Relaxed structures from a DFT study of Sc on Si's site at the stacking fault (4,1) on (0001) in SiC (P63mc); 4H polytype

They can include metastable forms, forms that only their symmetry keeps from distorting, and reference structures, such as a clean host or a free molecule. Many lattices were held, and may come from another functional. Learned potentials proposed many of the starting structures, and made any amorphous part.

A periodic cell with the fault and a point defect at one site (108 C, 1 Sc and 107 Si atoms, charge -1), relaxed in r2SCAN:
216
Lattice="9.2277 -5.3276 0 0 10.6552 0 0 0 22.6585" pbc="T T T"
Si 7.684 -2.665 0.006
Si 0.001 0 -0.001
Si 6.151 0 -0.001
Si 9.226 0.005 0.006
Si 7.695 2.663 0.006
Si 3.076 5.326 -0.002
Si 6.154 5.333 0.006
Si 1.535 7.986 0.006
Si 4.617 7.987 0.006
C 3.076 -0.233 1.814
C 1.337 2.779 1.814
C 4.815 2.779 1.814
C 7.652 -2.658 1.897
C 0.006 0.003 1.891
C 6.146 0.003 1.891
C 9.203 0.029 1.897
C 7.728 2.67 1.897
C 3.076 5.32 1.891
C 6.177 5.357 1.897
C 1.525 7.954 1.897
C 4.627 7.954 1.897
Sc 3.076 1.775 2.448
Si 6.152 -3.552 2.524
Si 9.197 -3.533 2.507
Si 4.613 -0.925 2.507
Si 7.682 -0.884 2.515
Si 6.183 1.794 2.507
Si 7.697 4.443 2.515
Si 1.506 4.456 2.507
Si 4.646 4.456 2.507
Si 0 7.103 2.524
Si 3.076 7.094 2.515
Si 1.539 9.73 2.507
C 6.152 -3.552 4.415
C 9.226 -3.552 4.408
C 4.615 -0.89 4.408
C 7.689 -0.888 4.409
C 6.154 1.775 4.408
C 1.537 4.44 4.408
C 4.615 4.44 4.408
C 7.691 4.44 4.409
C 0 7.103 4.415
C 3.076 7.101 4.409
C 1.537 9.765 4.408
C 3.076 1.775 4.59
Si 7.691 -4.439 5.037
Si 3.076 -1.775 5.034
Si 6.15 -1.776 5.037
Si 7.689 0.888 5.037
Si 0.002 3.55 5.034
Si 6.15 3.55 5.034
Si 1.538 6.213 5.037
Si 4.614 6.213 5.037
Si 0.002 8.879 5.037
Si 1.541 0.889 5.058
Si 4.611 0.889 5.058
Si 3.076 3.547 5.059
C 3.076 -1.774 6.937
C 6.154 -1.778 6.937
C 7.692 0.886 6.937
C 9.226 3.55 6.937
C 0.002 3.55 6.937
C 6.15 3.55 6.937
C 1.538 6.218 6.937
C 4.614 6.218 6.937
C 7.688 6.214 6.937
C 1.52 0.877 6.96
C 4.632 0.877 6.96
C 3.076 3.572 6.96
Si 3.076 1.775 7.542
Si 6.152 -3.552 7.555
Si 9.224 -3.555 7.562
Si 4.618 -0.891 7.562
Si 7.692 -0.889 7.555
Si 6.156 1.773 7.563
Si 1.538 4.444 7.563
Si 4.614 4.444 7.563
Si 7.688 4.438 7.554
Si 0 7.103 7.555
Si 3.076 7.105 7.555
Si 1.534 9.764 7.563
C 6.152 -3.552 9.448
C 7.69 -0.888 9.448
C 3.076 1.776 9.444
C 7.691 4.44 9.447
C 0.001 7.103 9.448
C 3.077 7.102 9.448
C 9.225 -3.55 9.453
C 4.614 -0.892 9.453
C 6.156 1.778 9.453
C 1.535 4.441 9.453
C 4.618 4.441 9.453
C 1.539 9.763 9.453
Si 7.689 -2.663 10.072
Si 0.001 0 10.071
Si 3.076 0.001 10.07
Si 6.152 0 10.071
Si 9.227 0 10.072
Si 1.539 2.663 10.069
Si 4.614 2.663 10.07
Si 7.692 2.665 10.072
Si 3.077 5.327 10.071
Si 6.154 5.328 10.072
Si 1.539 7.989 10.072
Si 4.614 7.989 10.072
C 7.689 -2.663 11.962
C 0.001 0 11.961
C 3.077 0 11.961
C 6.152 0 11.961
C 1.539 2.664 11.96
C 4.614 2.664 11.961
C 7.692 2.665 11.962
C -0.001 5.328 11.962
C 3.077 5.327 11.961
C 6.154 5.328 11.962
C 1.539 7.99 11.962
C 4.614 7.99 11.962
Si 7.691 -4.439 12.585
Si 3.077 -1.776 12.584
Si 6.152 -1.776 12.585
Si 1.539 0.888 12.584
Si 4.614 0.888 12.584
Si 7.69 0.889 12.585
Si 0.001 3.552 12.584
Si 3.077 3.551 12.584
Si 6.152 3.552 12.584
Si 1.539 6.215 12.585
Si 4.615 6.215 12.585
Si 0.002 8.88 12.585
C 7.691 -4.439 14.471
C 3.076 -1.775 14.471
C 6.152 -1.775 14.471
C 1.539 0.888 14.472
C 4.614 0.888 14.472
C 7.69 0.889 14.471
C 0.001 3.552 14.471
C 3.077 3.552 14.472
C 6.152 3.552 14.471
C 1.539 6.215 14.471
C 4.614 6.215 14.471
C 0.001 8.88 14.471
Si 6.153 -3.551 15.101
Si 1.539 -0.887 15.104
Si 4.614 -0.887 15.104
Si 7.691 -0.888 15.101
Si 0.002 1.776 15.104
Si 3.077 1.776 15.104
Si 6.152 1.776 15.104
Si 1.539 4.439 15.104
Si 4.614 4.439 15.104
Si 7.69 4.44 15.101
Si 0.001 7.104 15.101
Si 3.077 7.104 15.101
C 6.152 -3.552 16.989
C 1.538 -0.887 16.994
C 4.614 -0.887 16.994
C 7.691 -0.888 16.989
C 0.001 1.776 16.993
C 3.076 1.776 16.993
C 6.152 1.775 16.994
C 1.539 4.44 16.994
C 4.614 4.439 16.994
C 7.69 4.439 16.989
C 0.001 7.104 16.989
C 3.076 7.104 16.989
Si 3.076 -1.776 17.625
Si 6.154 -1.776 17.622
Si 1.54 0.889 17.63
Si 4.612 0.889 17.63
Si 7.692 0.887 17.622
Si 3.076 3.55 17.63
Si 0 3.552 17.625
Si 6.153 3.552 17.625
Si 9.226 3.551 17.622
Si 1.539 6.218 17.622
Si 4.614 6.217 17.622
Si 7.689 6.214 17.622
C 3.076 -1.776 19.511
C 6.156 -1.778 19.507
C 1.54 0.889 19.519
C 4.612 0.889 19.519
C 7.693 0.885 19.507
C 3.076 3.55 19.519
C 0.001 3.551 19.511
C 6.152 3.551 19.511
C 9.224 3.55 19.507
C 1.539 6.22 19.507
C 4.613 6.22 19.507
C 7.687 6.212 19.507
Si 6.152 -3.552 20.141
Si 9.222 -3.555 20.138
Si 4.62 -0.892 20.138
Si 7.692 -0.889 20.143
Si 6.158 1.773 20.138
Si 1.538 4.446 20.138
Si 4.614 4.446 20.138
Si 7.688 4.438 20.144
Si 0 7.103 20.141
Si 3.076 7.106 20.144
Si 1.533 9.764 20.138
Si 3.076 1.776 20.171
C 6.152 -3.552 22.02
C 9.213 -3.558 22.008
C 4.626 -0.898 22.008
C 7.692 -0.889 22.026
C 6.166 1.77 22.008
C 7.688 4.438 22.026
C 1.536 4.455 22.008
C 4.616 4.455 22.008
C 0 7.103 22.02
C 3.076 7.105 22.026
C 1.526 9.757 22.008
C 3.076 1.775 22.071
Si 3.076 -0.048 22.656
Si 1.497 2.687 22.656
Si 4.655 2.687 22.656

A periodic cell with the fault and a point defect at one site (108 C, 1 Sc and 107 Si atoms, charge -1), relaxed in r2SCAN:
216
Lattice="9.2277 -5.3276 0 0 10.6552 0 0 0 22.6585" pbc="T T T"
Sc 0 0 0.003
Si 6.152 0 -0.001
Si 3.076 5.327 -0.001
C 4.615 -2.665 1.896
C 7.693 -2.662 1.896
C 3.077 -0.005 1.897
C 6.152 0 1.899
C 1.535 2.666 1.897
C 4.612 2.663 1.896
C 7.686 2.665 1.897
C 0 5.329 1.896
C 3.076 5.327 1.899
C 6.151 5.323 1.897
C 1.542 7.993 1.897
C 0 0 2.112
Si 6.156 -3.554 2.51
Si 4.613 -0.889 2.517
Si 7.691 -0.889 2.517
Si 3.072 1.773 2.51
Si 6.151 1.777 2.517
Si 1.537 4.439 2.517
Si 4.615 4.438 2.517
Si 0 7.107 2.51
Si 3.077 7.104 2.517
Si 1.537 -0.888 2.553
Si 0 1.775 2.553
Si 7.691 4.439 2.553
C 6.154 -3.554 4.408
C 1.557 -0.899 4.445
C 4.616 -0.891 4.412
C 7.691 -0.885 4.412
C 0 1.797 4.445
C 3.074 1.774 4.408
C 6.148 1.775 4.412
C 1.537 4.443 4.412
C 4.612 4.436 4.412
C 7.671 4.428 4.445
C 0 7.106 4.408
C 3.08 7.102 4.412
Si 7.691 -4.441 5.045
Si 6.155 -1.777 5.036
Si 1.537 0.887 5.045
Si 4.612 0.885 5.036
Si 7.689 0.89 5.036
Si 3.073 3.551 5.036
Si 1.539 6.218 5.036
Si 4.616 6.213 5.036
Si 0 8.88 5.045
Si 3.084 -1.781 5.052
Si 6.143 3.546 5.052
Si 0 3.561 5.052
C 7.689 -4.44 6.941
C 3.083 -1.78 6.946
C 6.154 -1.777 6.935
C 1.539 0.888 6.941
C 4.613 0.886 6.934
C 7.689 0.889 6.934
C 6.145 3.547 6.945
C 0 3.559 6.946
C 3.074 3.551 6.934
C 1.539 6.217 6.934
C 4.615 6.213 6.934
C 0 8.878 6.941
Si 6.152 -3.553 7.556
Si 1.54 -0.889 7.557
Si 4.617 -0.889 7.558
Si 7.689 -0.886 7.558
Si 0 1.778 7.557
Si 3.076 1.775 7.556
Si 6.15 1.774 7.558
Si 1.538 4.442 7.558
Si 4.611 4.438 7.558
Si 7.688 4.438 7.557
Si 0 7.103 7.556
Si 3.078 7.101 7.558
C 6.151 -3.551 9.445
C 1.538 -0.889 9.446
C 4.615 -0.888 9.447
C 7.688 -0.887 9.447
C 0 1.776 9.446
C 3.076 1.776 9.445
C 6.151 1.774 9.447
C 1.539 4.441 9.447
C 4.612 4.44 9.447
C 7.689 4.439 9.446
C 0 7.102 9.445
C 3.076 7.102 9.447
Si 4.614 -2.664 10.07
Si 7.689 -2.664 10.069
Si 0 0 10.069
Si 3.076 0 10.069
Si 6.152 0 10.072
Si 1.538 2.664 10.069
Si 4.614 2.664 10.07
Si 7.69 2.663 10.069
Si 0 5.327 10.07
Si 3.076 5.328 10.072
Si 6.152 5.328 10.069
Si 1.538 7.991 10.069
C 4.613 -2.663 11.956
C 7.69 -2.664 11.956
C 0 0 11.957
C 3.075 0 11.956
C 6.151 0 11.958
C 1.538 2.664 11.956
C 4.614 2.664 11.956
C 7.689 2.664 11.956
C 0 5.327 11.956
C 3.076 5.328 11.958
C 6.152 5.328 11.956
C 1.537 7.992 11.956
Si 7.69 -4.44 12.583
Si 3.075 -1.776 12.582
Si 6.152 -1.776 12.582
Si 1.537 0.888 12.583
Si 4.613 0.888 12.582
Si 7.69 0.888 12.582
Si 0 3.552 12.582
Si 3.076 3.552 12.582
Si 6.152 3.552 12.582
Si 1.537 6.216 12.582
Si 4.614 6.216 12.582
Si -0.001 8.88 12.583
C 7.69 -4.44 14.467
C 3.076 -1.776 14.466
C 6.152 -1.777 14.464
C 1.538 0.888 14.467
C 4.613 0.888 14.464
C 7.69 0.889 14.464
C 0 3.552 14.466
C 3.075 3.551 14.464
C 6.151 3.552 14.466
C 1.537 6.216 14.464
C 4.615 6.216 14.464
C 0 8.88 14.467
Si 6.152 -3.552 15.1
Si 1.538 -0.888 15.102
Si 4.615 -0.887 15.097
Si 7.688 -0.887 15.097
Si 0 1.776 15.102
Si 3.075 1.776 15.1
Si 6.151 1.774 15.097
Si 1.539 4.441 15.097
Si 4.612 4.44 15.097
Si 7.69 4.44 15.102
Si 0 7.104 15.101
Si 3.076 7.102 15.097
C 6.152 -3.552 16.988
C 1.54 -0.889 16.988
C 4.618 -0.888 16.981
C 7.687 -0.884 16.981
C 0 1.778 16.988
C 3.075 1.775 16.988
C 6.15 1.772 16.981
C 1.54 4.443 16.981
C 4.609 4.44 16.981
C 7.688 4.438 16.988
C 0 7.104 16.988
C 3.078 7.099 16.981
Si 7.69 -4.44 17.627
Si 3.085 -1.782 17.611
Si 6.154 -1.776 17.622
Si 1.538 0.888 17.627
Si 4.612 0.885 17.622
Si 7.688 0.89 17.622
Si 6.142 3.546 17.611
Si 0 3.563 17.611
Si 3.073 3.552 17.622
Si 1.539 6.218 17.622
Si 4.615 6.213 17.622
Si 0 8.88 17.627
C 7.692 -4.441 19.513
C 3.098 -1.789 19.48
C 6.159 -1.777 19.511
C 1.536 0.886 19.513
C 4.609 0.882 19.511
C 7.687 0.895 19.511
C 6.13 3.539 19.48
C 0 3.577 19.48
C 3.069 3.55 19.511
C 1.541 6.222 19.511
C 4.618 6.209 19.511
C 0 8.881 19.513
Si 6.158 -3.556 20.145
Si 1.567 -0.905 20.133
Si 4.62 -0.896 20.141
Si 7.693 -0.879 20.141
Si 0 1.809 20.133
Si 3.07 1.772 20.145
Si 6.143 1.774 20.141
Si 1.535 4.448 20.141
Si 4.608 4.432 20.141
Si 7.66 4.422 20.133
Si 0 7.11 20.145
Si 3.085 7.101 20.141
C 6.16 -3.557 22.03
C 1.715 -0.991 21.955
C 4.649 -0.898 22.027
C 7.681 -0.853 22.027
C 3.068 1.771 22.029
C 6.126 1.75 22.027
C 0 1.98 21.955
C 7.513 4.337 21.955
C 4.579 4.43 22.027
C 1.547 4.474 22.027
C 0 7.113 22.029
C 3.102 7.078 22.027
Si 7.698 -2.63 22.645
Si 3.102 -0.025 22.646
Si 1.53 2.698 22.646
Si 7.656 2.653 22.646
Si 6.126 5.303 22.646
Si 1.572 7.981 22.646
Si 4.624 -2.67 22.655
Si 4.604 2.657 22.655
Si 0 5.339 22.655
